Monoclinic Au4CoSn2S7 from first principles

This crystal was derived from Cu4MnSi2S7 (C2; itself a constructed crystal) by replacing Mn by Co, then replacing Si by Sn, then replacing Cu by Au.

The geometry is from HSE06 (our DFT code, 420 eV cutoff) under symmetry constraints. Values from r2SCAN (our DFT code) follow a separate relaxation.

Computing times, on virtual CPUs of a shared AMD EPYC server
Method | k-points | One run
HSE06 (our DFT code) | 5×5×3 | 4.3 min on 12 CPUs
r2SCAN (our DFT code) | 5×5×3 | 3.8 min on 4 CPUs
rSCAN (VASP) | 5×5×3 | not given
mBEEF (VASP) | 5×5×3 | not given
ωB97X (VASP) | 3×3×2 | not given
PBEsol+DMFT (w2dynamics) | 6×6×4 | not given
One run is the wall time to compute the 14-atom cell from scratch, at fixed geometry with those k-points, plus any analysis of its bands, orbitals and charges, which differs between methods. DMFT's k-points and times are for primitive cells, which can have fewer atoms, and one run covers its bands and all the iterations of its loop.

An atom moved by 1.4 Å as the cell relaxed, so its bonds may not be those that it was built with. The cell's proportions changed by 32% as it relaxed. The formation energy's elemental references include the S8 molecule. Bulk Au4CoSn2S7 was computed with parallel spins. At its relaxed geometry under PBEsol, the lower of two antiparallel starts ends about 30 meV per magnetic atom lower, so the moment, gap and stability given are not the ground state's. That test may not hold for HSE06, which finds much larger moments.

Property | HSE06 | r2SCAN
Band gap (eV) | 2.32 | 1.12
Formation energy (eV/atom) | −0.312 | −0.269
Spin moment per atom (μB) | 0.21 | 0.21
Volume per atom (Å³) | 26.31 | 24.48

ωB97X typically makes a semiconductor's gap 4.2 eV too wide. The hybrid ωB97X in the program VASP disagrees on the band gap, giving 6.86 eV. PBEsol in our DFT code disagrees on the band gap, giving 0.23 eV. Dynamical mean-field theory (PBEsol+DMFT in w2dynamics; U = 7.3 eV and J = 0.88 eV on Co d; a static U of 3 eV on S p) describes the paramagnet at 600 K. Such results depend on U and J, and a gap is typically 0.6 eV off. The paramagnet is an insulator, whose states are 33% Co d just below the gap and 5% just above. It has a gap of about 1.6 eV and unscreened d moments of up to 2.8 μB.

At 0 K, the machine-learned potential MACE-MPA-0 finds no imaginary vibration at the zone centre.

The crystal is monoclinic (C2). Its primitive cell in POSCAR format:
Au4CoSn2S7
1.0
7.0597 -3.1399 0.6749
7.0597 3.1399 0.6749
-0.6185 0 8.248
Sn S Co Au
2 7 1 4
Direct
0.5072 0.6155 0.7177
0.3845 0.4928 0.2823
0.6664 0.3336 0.5
0.2714 0.8476 0.1655
0.1524 0.7286 0.8345
0.807 0.4307 0.9261
0.5693 0.193 0.0739
0.4898 0.9352 0.6416
0.0648 0.5102 0.3584
0.9325 0.0675 0
0.3502 0.9466 0.3935
0.0534 0.6498 0.6065
0.7849 0.8597 0.2276
0.1403 0.2151 0.7724